Relaxed structures from a DFT study of the Si-terminated fluorite CoSi2(111) / 11.4 Cl atoms per nm² / Si-terminated fluorite CoSi2(111) junction

They can include metastable forms and reference structures, such as a clean host or a free molecule. Learned potentials proposed many of the starting structures, and made any amorphous part.

The stack (Cl7Co40Si80), relaxed in r2SCAN under constraints:
127
Lattice="6.5102 0 0 -3.2551 9.3966 0 0 0 43" pbc="T T F"
Si 2.17 0 6.5
Si 5.425 1.879 6.5
Si 2.17 3.759 6.5
Si -1.085 5.638 6.5
Si 2.17 7.517 6.5
Co 0 0 7.267
Co 3.255 1.879 7.267
Co 0 3.759 7.267
Co 3.255 5.638 7.267
Co 0 7.517 7.267
Si 4.34 0 8.034
Si 1.085 1.879 8.034
Si 4.34 3.759 8.034
Si 1.085 5.638 8.034
Si -2.17 7.517 8.034
Si 0 0 9.569
Si 3.255 1.879 9.569
Si 0 3.759 9.569
Si 3.255 5.638 9.569
Si 0 7.517 9.569
Co 4.34 0 10.336
Co 1.085 1.879 10.336
Co 4.34 3.759 10.336
Co 1.085 5.638 10.336
Co -2.17 7.517 10.336
Si 2.17 0 11.103
Si 5.425 1.879 11.103
Si 2.17 3.759 11.103
Si -1.085 5.638 11.103
Si 2.17 7.517 11.103
Si 4.344 0.014 12.643
Si 1.088 1.875 12.639
Si 4.337 3.775 12.647
Si 1.077 5.64 12.637
Si -2.181 7.511 12.649
Co 5.432 1.902 13.395
Co 2.153 3.761 13.395
Co -1.076 5.645 13.43
Co 2.147 7.521 13.398
Co -1.08 9.385 13.4
Si 6.505 0.009 14.135
Si 3.259 1.881 14.135
Si 3.245 5.641 14.137
Si -0.005 3.771 14.202
Si -0.006 7.519 14.207
Si 5.443 1.901 15.675
Si 2.163 3.726 15.66
Si -1.064 5.637 15.72
Si 2.15 7.537 15.67
Si -1.065 9.362 15.677
Co 0.003 0.01 16.419
Co 3.253 1.874 16.42
Co 3.261 5.64 16.414
Co 0.002 3.782 16.559
Co -0.014 7.55 16.579
Si 4.257 3.765 17.032
Si 1.162 5.644 17.049
Si 4.379 0.088 17.056
Si 1.132 1.799 17.108
Si -2.26 7.545 17.05
Cl 0.452 3.018 18.765
Cl 0.458 6.706 18.78
Cl 1.421 1.273 21.607
Cl 4.657 3.172 21.599
Cl 1.427 5.034 21.615
Cl -1.853 6.927 21.598
Cl 1.417 8.817 21.598
Si 1.402 1.299 23.674
Si 4.655 3.18 23.668
Si 1.401 5.058 23.681
Si -1.855 6.938 23.667
Si 1.401 8.818 23.667
Co 5.742 1.301 24.394
Co 2.487 3.178 24.399
Co -0.769 5.059 24.397
Co 2.487 6.939 24.397
Co -0.768 8.816 24.395
Si 3.573 1.299 24.964
Si 0.315 3.179 24.965
Si 3.572 5.059 24.965
Si 0.316 6.938 24.964
Si -2.938 8.818 24.964
Si 5.739 1.298 26.625
Si 2.484 3.177 26.628
Si -0.771 5.057 26.627
Si 2.484 6.936 26.627
Si -0.771 8.815 26.626
Co 3.569 1.298 27.285
Co 0.314 3.177 27.285
Co 3.569 5.057 27.285
Co 0.314 6.936 27.284
Co -2.941 8.816 27.284
Si 1.399 1.299 28.095
Si 4.654 3.178 28.095
Si 1.399 5.057 28.095
Si -1.856 6.937 28.095
Si 1.399 8.816 28.095
Si 3.565 1.302 29.612
Si 0.31 3.182 29.612
Si 3.565 5.061 29.612
Si 0.31 6.94 29.612
Si -2.946 8.82 29.612
Co 1.395 1.302 30.38
Co 4.65 3.182 30.38
Co 1.395 5.061 30.38
Co -1.861 6.94 30.38
Co 1.395 8.82 30.38
Si 5.735 1.302 31.147
Si 2.48 3.182 31.147
Si -0.775 5.061 31.147
Si 2.48 6.94 31.147
Si -0.775 8.82 31.147
Si 1.395 1.302 32.681
Si 4.65 3.182 32.681
Si 1.395 5.061 32.681
Si -1.861 6.94 32.681
Si 1.395 8.82 32.681
Co 5.735 1.302 33.449
Co 2.48 3.182 33.449
Co -0.775 5.061 33.449
Co 2.48 6.94 33.449
Co -0.775 8.82 33.449
Si 3.565 1.302 34.216
Si 0.31 3.182 34.216
Si 3.565 5.061 34.216
Si 0.31 6.94 34.216
Si -2.946 8.82 34.216

The stack (Cl7Co41Si82), relaxed in r2SCAN under constraints:
130
Lattice="6.5102 0 0 -3.2551 9.3966 0 0 0 43" pbc="T T F"
Si 2.17 0 6.5
Si 5.425 1.879 6.5
Si 2.17 3.759 6.5
Si -1.085 5.638 6.5
Si 2.17 7.517 6.5
Co 0 0 7.267
Co 3.255 1.879 7.267
Co 0 3.759 7.267
Co 3.255 5.638 7.267
Co 0 7.517 7.267
Si 4.34 0 8.034
Si 1.085 1.879 8.034
Si 4.34 3.759 8.034
Si 1.085 5.638 8.034
Si -2.17 7.517 8.034
Si 0 0 9.569
Si 3.255 1.879 9.569
Si 0 3.759 9.569
Si 3.255 5.638 9.569
Si 0 7.517 9.569
Co 4.34 0 10.336
Co 1.085 1.879 10.336
Co 4.34 3.759 10.336
Co 1.085 5.638 10.336
Co -2.17 7.517 10.336
Si 2.17 0 11.103
Si 5.425 1.879 11.103
Si 2.17 3.759 11.103
Si -1.085 5.638 11.103
Si 2.17 7.517 11.103
Si 1.082 1.892 12.639
Si 4.338 3.755 12.638
Si 1.086 5.642 12.647
Si -2.17 7.529 12.64
Si 1.084 9.38 12.636
Co 2.167 0.016 13.396
Co 5.411 1.861 13.398
Co 2.183 3.769 13.423
Co -1.104 5.644 13.399
Co 2.186 7.511 13.423
Si -0.006 3.759 14.1
Si 0.001 7.521 14.132
Si 3.242 1.886 14.18
Si 3.253 5.632 14.222
Si -3.253 9.392 14.183
Si 2.163 0.029 15.666
Si 5.39 1.826 15.657
Si 2.171 3.778 15.718
Si -1.088 5.666 15.678
Si 2.213 7.512 15.712
Co -0.035 3.745 16.329
Co 0.029 7.535 16.396
Co 3.188 1.872 16.554
Co 3.266 5.601 16.585
Co -3.237 9.376 16.555
Si 4.41 3.7 17.115
Si 1.014 5.619 17.066
Si -2.072 7.563 17.101
Si 1.021 1.955 17.153
Si 1.037 9.326 17.197
Si 4.029 1.889 18.647
Si 6.107 0.715 18.654
Co -0.461 3.037 18.785
Cl 3.757 6.366 18.766
Cl 0.672 4.94 19.148
Cl 2.939 1.763 20.381
Cl 3.223 9.184 20.447
Cl -0.477 3.158 21.564
Cl 2.835 5.162 21.742
Cl -0.436 7.081 21.706
Si -0.425 3.175 23.726
Si 2.821 5.066 23.808
Si -0.42 6.958 23.78
Si 2.842 1.305 23.855
Si 2.836 8.837 23.868
Co 0.675 1.308 24.438
Co 3.919 3.173 24.478
Co 0.652 5.058 24.523
Co 3.914 6.966 24.496
Co 0.677 8.84 24.471
Si 5.025 1.321 25.145
Si 1.743 3.183 25.119
Si -1.52 5.065 25.063
Si 1.737 6.947 25.118
Si -1.49 8.829 25.148
Si 0.661 1.305 26.721
Si 3.915 3.181 26.735
Si 3.916 6.946 26.743
Si 0.661 8.823 26.737
Si 0.664 5.061 26.759
Co 5.007 1.307 27.439
Co 1.745 3.182 27.428
Co -1.512 5.063 27.4
Co 1.744 6.943 27.428
Co -1.507 8.823 27.44
Si 2.832 1.306 28.201
Si -0.425 3.188 28.213
Si 2.834 5.062 28.213
Si -0.426 6.937 28.215
Si 2.832 8.821 28.201
Si 4.993 1.3 29.74
Si 1.738 3.179 29.74
Si -1.517 5.058 29.74
Si 1.738 6.938 29.74
Si -1.517 8.817 29.74
Co 2.823 1.3 30.507
Co -0.432 3.179 30.507
Co 2.823 5.058 30.507
Co -0.432 6.938 30.507
Co 2.823 8.817 30.507
Si 0.653 1.3 31.274
Si 3.908 3.179 31.274
Si 0.653 5.058 31.274
Si 3.908 6.938 31.274
Si 0.653 8.817 31.274
Si 2.823 1.3 32.809
Si -0.432 3.179 32.809
Si 2.823 5.058 32.809
Si -0.432 6.938 32.809
Si 2.823 8.817 32.809
Co 0.653 1.3 33.576
Co 3.908 3.179 33.576
Co 0.653 5.058 33.576
Co 3.908 6.938 33.576
Co 0.653 8.817 33.576
Si 4.993 1.3 34.343
Si 1.738 3.179 34.343
Si -1.517 5.058 34.343
Si 1.738 6.938 34.343
Si -1.517 8.817 34.343

The stack (Cl7Co40Si80), relaxed in r2SCAN under constraints:
127
Lattice="6.5102 0 0 -3.2551 9.3966 0 0 0 43" pbc="T T F"
Si 2.17 0 6.5
Si 5.425 1.879 6.5
Si 2.17 3.759 6.5
Si -1.085 5.638 6.5
Si 2.17 7.517 6.5
Co 0 0 7.267
Co 3.255 1.879 7.267
Co 0 3.759 7.267
Co 3.255 5.638 7.267
Co 0 7.517 7.267
Si 4.34 0 8.034
Si 1.085 1.879 8.034
Si 4.34 3.759 8.034
Si 1.085 5.638 8.034
Si -2.17 7.517 8.034
Si 0 0 9.569
Si 3.255 1.879 9.569
Si 0 3.759 9.569
Si 3.255 5.638 9.569
Si 0 7.517 9.569
Co 4.34 0 10.336
Co 1.085 1.879 10.336
Co 4.34 3.759 10.336
Co 1.085 5.638 10.336
Co -2.17 7.517 10.336
Si 2.17 0 11.103
Si 5.425 1.879 11.103
Si 2.17 3.759 11.103
Si -1.085 5.638 11.103
Si 2.17 7.517 11.103
Si 1.093 1.901 12.642
Si 4.337 3.767 12.638
Si 1.071 5.643 12.646
Si 1.088 9.387 12.645
Si -2.182 7.515 12.651
Co 2.163 0.01 13.378
Co 5.428 1.881 13.379
Co 2.18 3.783 13.413
Co -1.107 5.642 13.427
Co 2.168 7.504 13.433
Si 3.26 1.888 14.123
Si 0.001 3.767 14.118
Si -0.012 7.521 14.125
Si -3.253 9.391 14.138
Si 3.242 5.642 14.238
Si 2.159 0.025 15.658
Si 5.442 1.839 15.654
Si 2.188 3.757 15.711
Si -1.101 5.62 15.732
Si 2.158 7.477 15.754
Co 3.269 1.876 16.399
Co 0.014 3.727 16.374
Co -0.03 7.536 16.381
Co 3.246 9.385 16.429
Co 3.236 5.627 16.594
Si -2.155 7.582 17.037
Si 4.322 0.015 17.052
Si 1.091 1.869 17.053
Si 4.409 3.663 17.074
Si 0.995 5.644 17.165
Cl 3.791 4.771 18.792
Cl 0.724 5.904 19.219
Cl 5.146 3.033 21.736
Cl 1.589 0.934 21.754
Cl -1.66 6.782 21.793
Cl 1.579 8.632 21.793
Cl 2.054 4.249 22.122
Si 1.496 1.298 23.791
Si 4.861 3.204 23.786
Si 1.486 5.153 23.937
Si -1.733 6.943 23.857
Si 1.555 8.84 23.853
Co 2.623 3.218 24.315
Co -0.637 8.851 24.538
Co 5.881 1.329 24.594
Co -0.632 5.085 24.6
Co 2.611 6.955 24.599
Si 3.682 1.37 25.077
Si -2.798 8.838 25.15
Si 0.478 3.201 25.17
Si 3.703 5.062 25.158
Si 0.426 7 25.176
Si 2.644 3.185 26.661
Si 5.914 1.311 26.814
Si -0.61 5.062 26.828
Si 2.643 6.943 26.825
Si -0.616 8.832 26.778
Co 3.729 1.321 27.411
Co 0.497 3.186 27.464
Co 3.722 5.047 27.453
Co 0.469 6.952 27.473
Co -2.778 8.822 27.466
Si 1.576 1.311 28.258
Si 4.815 3.18 28.26
Si 1.566 5.061 28.265
Si -1.702 6.937 28.268
Si 1.554 8.838 28.263
Si 3.727 1.309 29.783
Si 0.472 3.188 29.783
Si 3.727 5.068 29.783
Si 0.472 6.947 29.783
Si -2.783 8.826 29.783
Co 1.557 1.309 30.55
Co 4.812 3.188 30.55
Co 1.557 5.068 30.55
Co -1.698 6.947 30.55
Co 1.557 8.826 30.55
Si 5.897 1.309 31.317
Si 2.642 3.188 31.317
Si -0.613 5.068 31.317
Si 2.642 6.947 31.317
Si -0.613 8.826 31.317
Si 1.557 1.309 32.852
Si 4.812 3.188 32.852
Si 1.557 5.068 32.852
Si -1.698 6.947 32.852
Si 1.557 8.826 32.852
Co 5.897 1.309 33.619
Co 2.642 3.188 33.619
Co -0.613 5.068 33.619
Co 2.642 6.947 33.619
Co -0.613 8.826 33.619
Si 3.727 1.309 34.386
Si 0.472 3.188 34.386
Si 3.727 5.068 34.386
Si 0.472 6.947 34.386
Si -2.783 8.826 34.386

The stack (Cl7Co40Si80), relaxed in r2SCAN under constraints:
127
Lattice="6.5102 0 0 -3.2551 9.3966 0 0 0 43" pbc="T T F"
Si 2.17 0 6.5
Si 5.425 1.879 6.5
Si 2.17 3.759 6.5
Si -1.085 5.638 6.5
Si 2.17 7.517 6.5
Co 0 0 7.267
Co 3.255 1.879 7.267
Co 0 3.759 7.267
Co 3.255 5.638 7.267
Co 0 7.517 7.267
Si 4.34 0 8.034
Si 1.085 1.879 8.034
Si 4.34 3.759 8.034
Si 1.085 5.638 8.034
Si -2.17 7.517 8.034
Si 0 0 9.569
Si 3.255 1.879 9.569
Si 0 3.759 9.569
Si 3.255 5.638 9.569
Si 0 7.517 9.569
Co 4.34 0 10.336
Co 1.085 1.879 10.336
Co 4.34 3.759 10.336
Co 1.085 5.638 10.336
Co -2.17 7.517 10.336
Si 2.17 0 11.103
Si 5.425 1.879 11.103
Si 2.17 3.759 11.103
Si -1.085 5.638 11.103
Si 2.17 7.517 11.103
Si 4.263 0.004 12.631
Si 1.111 1.856 12.609
Si 4.303 3.791 12.622
Si 1.044 5.628 12.623
Si -2.144 7.543 12.615
Co 5.394 1.896 13.325
Co 2.144 7.514 13.341
Co 2.136 3.706 13.518
Co 2.157 0.001 13.641
Co -1.113 5.71 13.569
Si 6.433 0.008 13.928
Si -0.06 3.757 13.965
Si 3.189 5.651 13.987
Si 3.343 1.867 14.237
Si 0.103 7.55 14.261
Si 5.768 1.913 15.598
Si 2.5 7.498 15.644
Si 2.637 3.742 15.78
Si 2.642 0.03 15.926
Si -0.57 5.738 15.854
Co 0.456 3.752 16.107
Co 3.736 5.657 16.126
Co -2.819 9.395 16.06
Co 3.696 1.902 16.578
Co 0.451 7.545 16.615
Si 4.871 3.843 16.936
Si 4.944 0.041 17.001
Si 1.385 1.86 17.068
Si 1.614 5.57 17.092
Si -1.86 7.544 17.095
Cl 4.297 2.921 18.757
Cl 1.151 8.608 18.854
Cl 1.107 1.726 19.125
Cl 1.458 5.29 19.142
Cl -2.042 7.415 19.161
Cl 3.467 1.242 21.804
Cl 3.507 4.926 21.791
Si 4.146 0.039 23.474
Si 0.761 2.007 23.547
Si 4.179 3.883 23.536
Si 0.756 5.787 23.526
Si -2.373 7.727 23.52
Co 3.016 2.021 24.016
Co 3.003 5.79 23.996
Co 6.267 0.116 24.157
Co -0.232 3.883 24.169
Co -0.239 7.648 24.159
Si 1.944 0.143 24.902
Si 5.176 1.969 24.917
Si 1.951 3.88 24.855
Si -1.346 5.779 24.908
Si 1.949 7.603 24.898
Si 6.266 0.128 26.443
Si 3.003 2.017 26.375
Si -0.259 3.888 26.443
Si 3.003 5.765 26.37
Si -0.254 7.653 26.443
Co 1.931 3.892 27.146
Co 1.928 0.15 27.182
Co 5.159 2.009 27.182
Co -1.357 5.769 27.18
Co 1.926 7.632 27.176
Si 4.093 0.123 27.939
Si 0.832 2.024 27.931
Si 4.082 3.888 27.941
Si 0.825 5.759 27.929
Si -2.416 7.66 27.935
Si 1.911 0.134 29.474
Si 5.166 2.014 29.474
Si 1.911 3.893 29.474
Si -1.344 5.772 29.474
Si 1.911 7.651 29.474
Co 4.081 0.134 30.241
Co 0.826 2.013 30.241
Co 4.081 3.893 30.241
Co 0.826 5.772 30.241
Co -2.429 7.651 30.241
Si 6.251 0.134 31.008
Si 2.996 2.014 31.008
Si -0.259 3.893 31.008
Si 2.996 5.772 31.008
Si -0.259 7.651 31.008
Si 4.081 0.134 32.543
Si 0.826 2.014 32.543
Si 4.081 3.893 32.543
Si 0.826 5.772 32.543
Si -2.429 7.651 32.543
Co 6.251 0.134 33.31
Co 2.996 2.013 33.31
Co -0.259 3.893 33.31
Co 2.996 5.772 33.31
Co -0.259 7.651 33.31
Si 1.911 0.134 34.077
Si 5.166 2.014 34.077
Si 1.911 3.893 34.077
Si -1.344 5.772 34.077
Si 1.911 7.651 34.077

The stack (Cl7Co40Si80), relaxed in r2SCAN under constraints:
127
Lattice="6.5102 0 0 -3.2551 9.3966 0 0 0 43" pbc="T T F"
Si 2.17 0 6.5
Si 5.425 1.879 6.5
Si 2.17 3.759 6.5
Si -1.085 5.638 6.5
Si 2.17 7.517 6.5
Co 0 0 7.267
Co 3.255 1.879 7.267
Co 0 3.759 7.267
Co 3.255 5.638 7.267
Co 0 7.517 7.267
Si 4.34 0 8.034
Si 1.085 1.879 8.034
Si 4.34 3.759 8.034
Si 1.085 5.638 8.034
Si -2.17 7.517 8.034
Si 0 0 9.569
Si 3.255 1.879 9.569
Si 0 3.759 9.569
Si 3.255 5.638 9.569
Si 0 7.517 9.569
Co 4.34 0 10.336
Co 1.085 1.879 10.336
Co 4.34 3.759 10.336
Co 1.085 5.638 10.336
Co -2.17 7.517 10.336
Si 2.17 0 11.103
Si 5.425 1.879 11.103
Si 2.17 3.759 11.103
Si -1.085 5.638 11.103
Si 2.17 7.517 11.103
Si 1.091 1.898 12.642
Si 4.346 3.748 12.641
Si 1.08 5.652 12.645
Si -2.177 7.521 12.641
Si 1.08 9.39 12.645
Co 2.151 0.01 13.395
Co 5.435 1.86 13.399
Co 2.18 3.785 13.398
Co -1.104 5.636 13.395
Co 2.182 7.521 13.439
Si 3.256 1.89 14.135
Si 0.001 3.756 14.135
Si -0.009 7.522 14.124
Si 6.505 0 14.212
Si 3.25 5.646 14.211
Si 2.122 0.02 15.667
Si 5.427 1.855 15.677
Si 2.172 3.787 15.676
Si -1.134 5.623 15.668
Si 2.17 7.52 15.721
Co 3.247 1.887 16.418
Co -0.009 3.757 16.417
Co 0.002 7.52 16.397
Co 3.264 5.645 16.591
Co -3.245 9.395 16.591
Si -2.061 7.521 17.041
Si 4.225 0.011 17.095
Si 1.135 1.953 17.056
Si 4.39 3.694 17.055
Si 0.969 5.634 17.094
Cl 5.573 0.035 18.781
Cl 2.317 5.608 18.78
Cl -1.267 5.731 20.903
Cl -1.267 9.29 20.902
Cl -0.024 2.675 21.418
Cl 3.231 2.95 21.418
Cl 1.511 7.512 21.449
Si -0.995 5.649 22.978
Si -0.995 9.372 22.977
Si 5.807 1.758 23.208
Si 2.552 3.864 23.209
Si 2.604 7.51 23.27
Co 3.589 1.85 23.554
Co 0.333 3.774 23.555
Co 0.282 7.51 23.555
Co 3.528 5.648 24.084
Co -2.981 9.372 24.085
Si 1.29 5.653 24.321
Si 1.29 9.366 24.32
Si 1.49 1.885 24.473
Si 4.744 3.739 24.474
Si -1.719 7.51 24.552
Si 3.819 1.872 25.926
Si 0.564 3.75 25.927
Si 0.559 7.51 25.924
Si 3.978 5.631 26.231
Si -2.532 9.386 26.231
Co 1.737 5.636 26.563
Co 1.738 9.384 26.563
Co 1.715 1.928 26.754
Co 4.969 3.693 26.755
Co -1.481 7.509 26.846
Si 2.87 0.035 27.529
Si -0.467 1.853 27.542
Si 2.787 3.769 27.542
Si -0.386 5.586 27.529
Si 2.776 7.509 27.533
Si 1.725 1.871 29.056
Si 4.98 3.751 29.056
Si 1.725 5.63 29.056
Si -1.53 7.509 29.056
Si 1.725 9.389 29.056
Co -0.445 1.871 29.823
Co 2.81 3.751 29.823
Co -0.445 5.63 29.823
Co 2.81 7.509 29.823
Co -0.445 9.389 29.823
Si 3.895 1.871 30.59
Si 0.64 3.751 30.59
Si 3.895 5.63 30.59
Si 0.64 7.509 30.59
Si -2.615 9.389 30.59
Si -0.445 1.871 32.125
Si 2.81 3.751 32.125
Si -0.445 5.63 32.125
Si 2.81 7.509 32.125
Si -0.445 9.389 32.125
Co 3.895 1.871 32.892
Co 0.64 3.751 32.892
Co 3.895 5.63 32.892
Co 0.64 7.509 32.892
Co -2.615 9.389 32.892
Si 1.725 1.871 33.659
Si 4.98 3.751 33.659
Si 1.725 5.63 33.659
Si -1.53 7.509 33.659
Si 1.725 9.389 33.659

One of the parted halves (Cl2Co20Si41), relaxed in r2SCAN with the first 30 atoms held:
63
Lattice="6.5102 0 0 -3.2551 9.3966 0 0 0 43" pbc="T T F"
Si 2.17 0 6.5
Si 5.425 1.879 6.5
Si 2.17 3.759 6.5
Si -1.085 5.638 6.5
Si 2.17 7.517 6.5
Co 0 0 7.267
Co 3.255 1.879 7.267
Co 0 3.759 7.267
Co 3.255 5.638 7.267
Co 0 7.517 7.267
Si 4.34 0 8.034
Si 1.085 1.879 8.034
Si 4.34 3.759 8.034
Si 1.085 5.638 8.034
Si -2.17 7.517 8.034
Si 0 0 9.569
Si 3.255 1.879 9.569
Si 0 3.759 9.569
Si 3.255 5.638 9.569
Si 0 7.517 9.569
Co 4.34 0 10.336
Co 1.085 1.879 10.336
Co 4.34 3.759 10.336
Co 1.085 5.638 10.336
Co -2.17 7.517 10.336
Si 2.17 0 11.103
Si 5.425 1.879 11.103
Si 2.17 3.759 11.103
Si -1.085 5.638 11.103
Si 2.17 7.517 11.103
Si 1.076 1.88 12.645
Si 4.341 3.758 12.645
Si 1.092 5.655 12.649
Si -2.176 7.522 12.632
Si 4.323 0.004 12.653
Co 2.149 -0.001 13.414
Co 5.421 1.876 13.406
Co 2.164 3.76 13.387
Co -1.083 5.645 13.392
Co 2.177 7.537 13.415
Si 3.255 5.643 14.145
Si 6.498 0.009 14.207
Si 3.245 1.879 14.158
Si -0.001 3.76 14.156
Si 0 7.522 14.156
Si 5.41 1.894 15.697
Si 2.165 3.778 15.671
Si -1.082 5.627 15.673
Si 2.19 7.541 15.716
Si -1.145 9.391 15.707
Co 3.231 1.883 16.442
Co 3.255 5.644 16.426
Co -0.003 7.526 16.433
Co -0.012 3.767 16.454
Co 6.47 0.055 16.63
Si 4.273 0.025 17.054
Si 1.095 1.945 17.089
Si 4.32 3.765 17.08
Si 1.083 5.643 17.06
Si -2.121 7.43 17.173
Si -3.02 8.946 18.758
Cl 2.059 8.176 20.026
Cl 1.579 0.387 20.075

One of the parted halves (Cl5Co20Si39), relaxed in r2SCAN with the first 30 atoms held:
64
Lattice="6.5102 0 0 -3.2551 9.3966 0 0 0 43" pbc="T T F"
Si 1.071 0.109 29.312
Si 4.326 1.989 29.312
Si 1.071 3.868 29.312
Si 4.326 5.747 29.312
Si 1.071 7.627 29.312
Co 3.241 0.109 30.079
Co -0.014 1.989 30.079
Co 3.241 3.868 30.079
Co -0.014 5.747 30.079
Co 3.241 7.627 30.079
Si 5.411 0.109 30.846
Si 2.156 1.989 30.846
Si -1.099 3.868 30.846
Si 2.156 5.747 30.846
Si -1.099 7.627 30.846
Si 3.241 0.109 32.381
Si -0.014 1.989 32.381
Si 3.241 3.868 32.381
Si -0.014 5.747 32.381
Si 3.241 7.627 32.381
Co 5.411 0.109 33.148
Co 2.156 1.989 33.148
Co -1.099 3.868 33.148
Co 2.156 5.747 33.148
Co -1.099 7.627 33.148
Si 1.071 0.109 33.915
Si 4.326 1.989 33.915
Si 1.071 3.868 33.915
Si 4.326 5.747 33.915
Si 1.071 7.627 33.915
Cl 3.468 0.041 21.272
Cl 0.331 1.85 21.29
Cl 3.587 4.011 21.292
Cl 0.21 5.814 21.274
Cl 3.43 7.628 22.502
Si 3.462 0.108 23.327
Si 0.466 2.008 23.334
Si 3.721 3.85 23.335
Si 0.205 5.75 23.329
Co 2.499 6.044 24.017
Co -1.231 7.628 24.011
Co 2.501 9.208 24.017
Co 2.62 2.053 24.263
Co -0.636 3.804 24.267
Si 4.818 1.823 24.558
Si 1.562 4.033 24.56
Si 0.973 7.627 24.704
Si 1.367 0.247 24.758
Si -1.89 5.612 24.759
Si 5.452 0.074 26.269
Si 2.197 5.784 26.27
Si -1.088 7.628 26.294
Si 2.117 1.978 26.414
Si -1.138 3.881 26.416
Co 4.306 1.963 26.889
Co 1.051 3.895 26.889
Co 1.073 0.095 27.033
Co 4.328 5.763 27.035
Co 1.073 7.628 26.987
Si 3.263 0.097 27.799
Si -0.034 1.989 27.786
Si 3.22 3.87 27.787
Si 0.009 5.76 27.8
Si 3.238 7.627 27.808

One of the parted halves (Cl2Co20Si40), relaxed in r2SCAN with the first 30 atoms held:
62
Lattice="6.5102 0 0 -3.2551 9.3966 0 0 0 43" pbc="T T F"
Si 2.17 0 6.5
Si 5.425 1.879 6.5
Si 2.17 3.759 6.5
Si -1.085 5.638 6.5
Si 2.17 7.517 6.5
Co 0 0 7.267
Co 3.255 1.879 7.267
Co 0 3.759 7.267
Co 3.255 5.638 7.267
Co 0 7.517 7.267
Si 4.34 0 8.034
Si 1.085 1.879 8.034
Si 4.34 3.759 8.034
Si 1.085 5.638 8.034
Si -2.17 7.517 8.034
Si 0 0 9.569
Si 3.255 1.879 9.569
Si 0 3.759 9.569
Si 3.255 5.638 9.569
Si 0 7.517 9.569
Co 4.34 0 10.336
Co 1.085 1.879 10.336
Co 4.34 3.759 10.336
Co 1.085 5.638 10.336
Co -2.17 7.517 10.336
Si 2.17 0 11.103
Si 5.425 1.879 11.103
Si 2.17 3.759 11.103
Si -1.085 5.638 11.103
Si 2.17 7.517 11.103
Si 1.096 1.867 12.643
Si 4.345 3.774 12.646
Si 1.078 5.648 12.635
Si 1.077 9.39 12.636
Si -2.184 7.516 12.652
Co 5.427 1.874 13.38
Co 2.169 3.766 13.392
Co -1.082 5.656 13.434
Co 2.147 7.522 13.418
Co -1.08 9.377 13.415
Si 3.256 1.877 14.115
Si 0.005 3.764 14.108
Si 3.243 5.647 14.128
Si 3.253 9.393 14.139
Si -0.003 7.512 14.23
Si 5.438 1.893 15.651
Si 2.166 3.761 15.691
Si -1.052 5.658 15.748
Si 2.143 7.518 15.709
Si -1.07 9.387 15.701
Co -0.001 0.007 16.424
Co 3.263 1.88 16.39
Co -0.006 3.741 16.37
Co 3.262 5.642 16.391
Co 0.005 7.509 16.599
Si 1.096 1.873 17.022
Si 4.333 3.742 17.018
Si -2.239 7.517 17.02
Si 4.385 0.096 17.073
Si 1.118 5.559 17.165
Cl 0.443 8.434 18.802
Cl 1.109 5.195 19.225

One of the parted halves (Cl5Co20Si40), relaxed in r2SCAN with the first 30 atoms held:
65
Lattice="6.5102 0 0 -3.2551 9.3966 0 0 0 43" pbc="T T F"
Si 1.071 0.109 29.312
Si 4.326 1.989 29.312
Si 1.071 3.868 29.312
Si 4.326 5.747 29.312
Si 1.071 7.627 29.312
Co 3.241 0.109 30.079
Co -0.014 1.989 30.079
Co 3.241 3.868 30.079
Co -0.014 5.747 30.079
Co 3.241 7.627 30.079
Si 5.411 0.109 30.846
Si 2.156 1.989 30.846
Si -1.099 3.868 30.846
Si 2.156 5.747 30.846
Si -1.099 7.627 30.846
Si 3.241 0.109 32.381
Si -0.014 1.989 32.381
Si 3.241 3.868 32.381
Si -0.014 5.747 32.381
Si 3.241 7.627 32.381
Co 5.411 0.109 33.148
Co 2.156 1.989 33.148
Co -1.099 3.868 33.148
Co 2.156 5.747 33.148
Co -1.099 7.627 33.148
Si 1.071 0.109 33.915
Si 4.326 1.989 33.915
Si 1.071 3.868 33.915
Si 4.326 5.747 33.915
Si 1.071 7.627 33.915
Cl 3.239 0.102 21.303
Cl -0.018 1.982 21.303
Cl 3.237 3.861 21.303
Cl -0.018 5.74 21.303
Cl 3.236 7.621 21.303
Si 3.238 0.106 23.364
Si -0.015 1.986 23.364
Si 3.239 3.864 23.364
Si -0.016 5.745 23.364
Si 3.241 7.624 23.364
Co 5.409 0.106 24.088
Co 2.153 1.986 24.091
Co -1.101 3.865 24.089
Co 2.154 5.744 24.089
Co -1.102 7.624 24.093
Si 1.068 0.107 24.662
Si 4.324 1.986 24.661
Si 1.069 3.866 24.661
Si 4.324 5.744 24.662
Si 1.069 7.624 24.661
Si 5.409 0.11 26.319
Si 2.154 1.99 26.322
Si -1.101 3.869 26.32
Si 2.154 5.748 26.32
Si -1.101 7.627 26.323
Co 1.069 0.11 26.983
Co 4.324 1.989 26.981
Co 1.069 3.869 26.982
Co 4.324 5.748 26.982
Co 1.069 7.628 26.981
Si 3.239 0.11 27.794
Si -0.017 1.989 27.794
Si 3.239 3.868 27.794
Si -0.016 5.748 27.794
Si 3.238 7.627 27.794
